Relaxed surfaces of Sc2SiTe (R-3m)

Miller indices refer to the conventional cell with roughly a = 4.0 Å, c = 20.1 Å. A slab's termination, or an adsorbate's site, needn't be the most stable one. Unless it was free, the lattice is the bulk crystal's, which may come from another functional.

A (10-14) slab with O added as an adsorbate (OSc12Si6Te6), relaxed in RPBE with the first 14 atoms held:
25
Lattice="8.0539 0 0 0 8.2251 0 0 0 20.9218" pbc="T T F"
Te 2.013 2.125 6.131
Te 6.04 2.125 6.131
Si 2.013 6.232 6.326
Si 6.04 6.232 6.326
Sc 0 4.421 6.374
Sc 4.027 4.421 6.374
Sc 0 8.095 6.545
Sc 4.027 8.095 6.545
Sc 2.013 6.38 9.135
Sc 6.04 6.38 9.135
Si 0 0 9.211
Si 4.027 0 9.211
Te 0 4.113 9.211
Te 4.027 4.113 9.211
Sc 1.983 1.837 9.235
Sc 6.04 1.854 9.25
Sc 0.006 0.269 11.943
Sc 4.093 8.185 11.86
Si 5.864 1.979 11.95
Sc 4.111 3.963 12.027
Si 2.263 1.97 12.063
Sc 8.044 3.611 12.102
Te 1.968 6.082 12.311
Te 6.155 6.09 12.386
O 0.742 1.921 12.99
